Relaxed structures: P63mc AlN(10-10) on P43212 ZnP2(001)

5 cells of AlN(10-10) on 3 of ZnP2(001), with [0001] along [100]; the film is strained by +1.3% and −2.6% in the plane and +0.5% along its normal. The learned potential PET-MAD placed the film on the substrate, for up to three pairs of terminations. DFT then relaxed up to 6 Å on each side of the interface, with the rest of the substrate held and the rest of the film rigid, and the same atoms of each slab alone.

The interface (70 Al, 70 N, 48 P and 24 Zn atoms), relaxed in r2SCAN+rVV10:
212
Lattice="5.0366 0 0 0 15.1099 0 0 0 50.4" pbc="T T F"
P 3.63 1.012 7.465
P 3.63 6.048 7.465
P 3.63 11.085 7.465
Zn 2.032 4.403 7.872
Zn 2.032 9.44 7.872
Zn 2.032 14.476 7.872
P 2.632 2.392 8.815
P 2.632 7.429 8.815
P 2.632 12.465 8.815
P 0.034 0.035 8.86
P 0.034 5.072 8.86
P 0.034 10.109 8.86
P 0.971 1.59 10.058
P 0.971 6.626 10.058
P 0.971 11.663 10.058
Zn 4.339 3.268 10.204
Zn 4.339 8.305 10.204
Zn 4.339 13.342 10.204
Zn 1.743 0.682 12.057
Zn 1.743 5.718 12.057
Zn 1.743 10.755 12.057
P 3.431 4.037 12.211
P 3.431 9.074 12.211
P 3.431 14.111 12.211
P 2.56 2.422 13.44
P 4.995 4.94 13.405
P 2.56 7.459 13.44
P 4.995 9.977 13.405
P 2.56 12.495 13.44
P 4.995 15.014 13.405
P 4.124 1.519 14.634
P 4.124 6.556 14.634
P 4.124 11.592 14.634
Zn 0.775 3.2 14.788
Zn 0.775 8.237 14.788
Zn 0.775 13.273 14.788
Zn 3.2 0.775 16.649
Zn 3.2 5.812 16.649
Zn 3.2 10.848 16.649
P 1.519 4.124 16.803
P 1.519 9.161 16.803
P 1.519 14.197 16.803
P 2.422 2.56 17.997
P 4.94 4.995 18.031
P 2.422 7.597 17.997
P 4.94 10.032 18.031
P 2.422 12.633 17.997
P 4.94 15.068 18.031
P 4.051 3.422 19.207
P 4.049 13.496 19.23
P 4.027 8.48 19.252
Zn 0.678 1.739 19.355
Zn 0.67 6.787 19.372
Zn 0.694 11.8 19.405
Zn 3.289 4.352 21.182
Zn 3.281 14.413 21.233
P 1.54 0.923 21.34
Zn 3.274 9.384 21.306
P 1.581 6.003 21.374
P 1.549 11.051 21.47
P 2.502 2.552 22.463
P 4.994 0.172 22.624
P 0.031 5.076 22.574
P 2.439 7.594 22.638
P 2.45 12.712 22.636
P 5.019 10.166 22.716
P 1.049 3.475 23.695
P 0.81 8.409 23.802
P 0.908 13.696 23.822
Zn 4.193 2.01 24.021
Zn 4.114 6.674 24.063
Zn 4.214 11.973 24.057
N 3.668 2.684 25.878
Al 1.832 2.764 25.933
N 3.691 5.78 25.864
Al 1.848 8.762 25.935
N 3.663 11.787 25.944
Al 1.847 14.746 25.907
N 3.657 14.798 25.931
N 3.652 8.746 25.969
Al 1.891 5.736 26.102
Al 1.866 11.805 26.148
N 1.157 1.208 26.715
Al 4.305 4.219 26.718
Al 4.279 1.169 26.771
N 1.163 4.24 26.846
N 1.161 7.24 26.827
Al 4.294 7.287 26.823
Al 4.284 10.238 26.77
N 1.149 10.272 26.803
Al 4.288 13.334 26.8
N 1.15 13.296 26.889
N 3.693 4.23 28.547
Al 1.792 1.202 28.558
N 3.691 1.211 28.586
Al 1.796 4.22 28.634
N 3.691 7.237 28.617
Al 1.799 7.25 28.627
Al 1.796 10.265 28.619
N 3.69 10.277 28.595
N 3.688 13.292 28.613
Al 1.798 13.305 28.655
N 1.172 2.705 29.507
Al 4.301 2.717 29.496
N 1.173 5.734 29.527
Al 4.307 5.726 29.51
N 1.167 8.758 29.518
Al 4.298 8.764 29.513
N 1.172 11.775 29.529
Al 4.305 11.782 29.513
N 1.168 14.825 29.518
Al 4.3 14.812 29.51
Al 1.79 2.716 31.303
N 3.691 2.716 31.295
Al 1.79 5.738 31.303
N 3.691 5.738 31.295
Al 1.79 8.76 31.303
N 3.691 8.76 31.295
Al 1.79 11.782 31.303
N 3.691 11.782 31.295
Al 1.79 14.804 31.303
N 3.691 14.804 31.295
N 1.173 1.205 32.223
Al 4.308 1.205 32.215
N 1.173 4.227 32.223
Al 4.308 4.227 32.215
N 1.173 7.249 32.223
Al 4.308 7.249 32.215
N 1.173 10.271 32.223
Al 4.308 10.271 32.215
N 1.173 13.293 32.223
Al 4.308 13.293 32.215
Al 1.79 1.205 34.003
N 3.691 1.205 33.995
Al 1.79 4.227 34.003
N 3.691 4.227 33.995
Al 1.79 7.249 34.003
N 3.691 7.249 33.995
Al 1.79 10.271 34.003
N 3.691 10.271 33.995
Al 1.79 13.293 34.003
N 3.691 13.293 33.995
N 1.173 2.716 34.923
Al 4.308 2.716 34.915
N 1.173 5.738 34.923
Al 4.308 5.738 34.915
N 1.173 8.76 34.923
Al 4.308 8.76 34.915
N 1.173 11.782 34.923
Al 4.308 11.782 34.915
N 1.173 14.804 34.923
Al 4.308 14.804 34.915
Al 1.79 2.716 36.703
N 3.691 2.716 36.695
Al 1.79 5.738 36.703
N 3.691 5.738 36.695
Al 1.79 8.76 36.703
N 3.691 8.76 36.695
Al 1.79 11.782 36.703
N 3.691 11.782 36.695
Al 1.79 14.804 36.703
N 3.691 14.804 36.695
N 1.173 1.205 37.623
Al 4.308 1.205 37.615
N 1.173 4.227 37.623
Al 4.308 4.227 37.615
N 1.173 7.249 37.623
Al 4.308 7.249 37.615
N 1.173 10.271 37.623
Al 4.308 10.271 37.615
N 1.173 13.293 37.623
Al 4.308 13.293 37.615
Al 1.778 1.205 39.41
N 3.684 1.204 39.398
Al 1.778 4.227 39.41
N 3.684 4.226 39.398
Al 1.778 7.249 39.41
N 3.684 7.248 39.398
Al 1.778 10.271 39.41
N 3.684 10.27 39.398
Al 1.778 13.293 39.41
N 3.684 13.292 39.398
N 1.173 2.716 40.316
Al 4.324 2.716 40.273
N 1.173 5.738 40.316
Al 4.324 5.737 40.273
N 1.173 8.76 40.316
Al 4.324 8.759 40.273
N 1.173 11.782 40.316
Al 4.324 11.781 40.273
N 1.173 14.804 40.316
Al 4.324 14.803 40.273
N 3.661 2.715 42.109
N 3.661 5.737 42.109
N 3.661 8.759 42.109
N 3.661 11.781 42.109
N 3.661 14.803 42.109
Al 1.76 2.715 42.179
Al 1.76 5.737 42.179
Al 1.76 8.759 42.179
Al 1.76 11.781 42.179
Al 1.76 14.803 42.179
Al 4.439 1.205 42.766
Al 4.439 4.227 42.766
Al 4.439 7.249 42.766
Al 4.439 10.271 42.766
Al 4.439 13.293 42.766
N 1.145 1.204 42.971
N 1.145 4.226 42.971
N 1.145 7.247 42.971
N 1.145 10.269 42.971
N 1.145 13.291 42.971

The strained slab of P63mc AlN(10-10) alone (70 Al and 70 N atoms), relaxed in r2SCAN+rVV10:
140
Lattice="5.0366 0 0 0 15.1099 0 0 0 30.24" pbc="T T F"
N 3.654 2.71 6.592
N 3.654 5.732 6.592
N 3.654 8.754 6.592
N 3.654 11.776 6.592
N 3.654 14.798 6.592
Al 1.912 2.71 6.805
Al 1.912 5.732 6.805
Al 1.912 8.754 6.805
Al 1.912 11.776 6.805
Al 1.912 14.798 6.805
Al 4.266 1.199 7.385
Al 4.266 4.221 7.386
Al 4.266 7.243 7.385
Al 4.266 10.265 7.385
Al 4.266 13.287 7.385
N 1.133 1.199 7.468
N 1.133 4.221 7.468
N 1.133 7.243 7.468
N 1.133 10.265 7.468
N 1.133 13.287 7.468
Al 1.791 1.2 9.296
N 3.68 1.2 9.253
Al 1.791 4.222 9.296
N 3.68 4.222 9.253
Al 1.791 7.244 9.296
N 3.68 7.244 9.253
Al 1.791 10.266 9.296
N 3.68 10.266 9.253
Al 1.791 13.288 9.296
N 3.68 13.288 9.253
N 1.157 2.711 10.18
Al 4.285 2.711 10.16
N 1.157 5.733 10.18
Al 4.285 5.733 10.16
N 1.157 8.755 10.18
Al 4.285 8.755 10.16
N 1.157 11.777 10.18
Al 4.285 11.777 10.16
N 1.157 14.799 10.18
Al 4.285 14.799 10.16
Al 1.779 2.711 11.964
N 3.681 2.711 11.956
Al 1.779 5.733 11.964
N 3.681 5.733 11.956
Al 1.779 8.755 11.964
N 3.681 8.755 11.956
Al 1.779 11.777 11.964
N 3.681 11.777 11.956
Al 1.779 14.799 11.964
N 3.681 14.799 11.956
N 1.163 1.201 12.883
Al 4.298 1.2 12.875
N 1.163 4.223 12.883
Al 4.298 4.222 12.875
N 1.163 7.245 12.883
Al 4.298 7.244 12.875
N 1.163 10.267 12.883
Al 4.298 10.266 12.875
N 1.163 13.289 12.883
Al 4.298 13.288 12.875
Al 1.779 1.2 14.664
N 3.681 1.2 14.656
Al 1.779 4.222 14.664
N 3.681 4.222 14.656
Al 1.779 7.244 14.664
N 3.681 7.244 14.656
Al 1.779 10.266 14.664
N 3.681 10.266 14.656
Al 1.779 13.288 14.664
N 3.681 13.288 14.656
N 1.163 2.712 15.583
Al 4.298 2.711 15.575
N 1.163 5.734 15.583
Al 4.298 5.733 15.575
N 1.163 8.756 15.583
Al 4.298 8.755 15.575
N 1.163 11.778 15.583
Al 4.298 11.777 15.575
N 1.163 14.8 15.583
Al 4.298 14.799 15.575
Al 1.779 2.711 17.364
N 3.681 2.711 17.355
Al 1.779 5.733 17.364
N 3.681 5.733 17.355
Al 1.779 8.755 17.364
N 3.681 8.755 17.355
Al 1.779 11.777 17.364
N 3.681 11.777 17.355
Al 1.779 14.799 17.364
N 3.681 14.799 17.355
N 1.163 1.201 18.283
Al 4.298 1.2 18.275
N 1.163 4.223 18.283
Al 4.298 4.222 18.275
N 1.163 7.245 18.283
Al 4.298 7.244 18.275
N 1.163 10.267 18.283
Al 4.298 10.266 18.275
N 1.163 13.289 18.283
Al 4.298 13.288 18.275
Al 1.768 1.2 20.07
N 3.674 1.2 20.058
Al 1.768 4.222 20.07
N 3.674 4.222 20.058
Al 1.768 7.244 20.07
N 3.674 7.244 20.058
Al 1.768 10.266 20.07
N 3.674 10.266 20.058
Al 1.768 13.288 20.07
N 3.674 13.288 20.058
Al 4.313 2.711 20.933
Al 4.313 5.733 20.933
Al 4.313 8.755 20.933
Al 4.313 11.777 20.933
Al 4.313 14.799 20.933
N 1.163 2.711 20.976
N 1.163 5.733 20.976
N 1.163 8.755 20.976
N 1.163 11.777 20.976
N 1.163 14.799 20.976
Al 1.749 2.71 22.84
N 3.651 2.711 22.769
Al 1.749 5.732 22.84
N 3.651 5.732 22.769
Al 1.749 8.754 22.84
N 3.651 8.754 22.769
Al 1.749 11.776 22.84
N 3.651 11.776 22.769
Al 1.749 14.798 22.84
N 3.651 14.798 22.769
Al 4.428 1.2 23.426
Al 4.428 4.222 23.426
Al 4.428 7.244 23.426
Al 4.428 10.266 23.426
Al 4.428 13.288 23.426
N 1.135 1.199 23.631
N 1.135 4.221 23.631
N 1.135 7.243 23.631
N 1.135 10.265 23.631
N 1.135 13.287 23.631
